Relaxed crystal structures

NaCu3Hf2O6 (C2/m), relaxed in HSE06:
{"group": "C2/m", "cell": {"a": 5.723, "b": 9.923, "c": 6.106, "beta": 108.39}, "sites": [["Na", "2a", 0, 0, 0], ["Hf", "4g", 0, 0.3336, 0], ["Cu", "2d", 0, 0.5, 0.5], ["Cu", "4h", 0, 0.1848, 0.5], ["O", "4i", 0.4401, 0, 0.1865], ["O", "8j", 0.8745, 0.1877, 0.1846]]}

CuAlO2 (I-4m2), relaxed in HSE06:
{"group": "I-4m2", "cell": {"a": 3.023, "c": 11.046}, "sites": [["Al", "2a", 0, 0, 0], ["Cu", "2c", 0, 0.5, 0.25], ["O", "4f", 0, 0.5, 0.0835]]}

TmCuO2 (P63/mmc), relaxed in HSE06:
{"group": "P6_3/mmc", "cell": {"a": 3.448, "c": 11.385}, "sites": [["Cu", "2c", "1/3", "2/3", 0.25], ["Tm", "2a", 0, 0, 0], ["O", "4f", "1/3", "2/3", 0.0899]]}

ErCuO2 (I41/amd), relaxed in HSE06:
{"group": "I4_1/amd", "origin": 1, "cell": {"a": 4.32, "c": 11.069}, "sites": [["Er", "4a", 0, 0, 0], ["Cu", "4b", 0, 0, 0.5], ["O", "8e", 0, 0, 0.2074]]}

ErCuO2 (P63/mmc), relaxed in HSE06:
{"group": "P6_3/mmc", "cell": {"a": 3.477, "c": 22.786}, "sites": [["Cu", "2a", 0, 0, 0], ["Cu", "2c", "1/3", "2/3", 0.25], ["Er", "4f", "1/3", "2/3", 0.625], ["O", "4e", 0, 0, 0.0799], ["O", "4f", "1/3", "2/3", 0.1701]]}
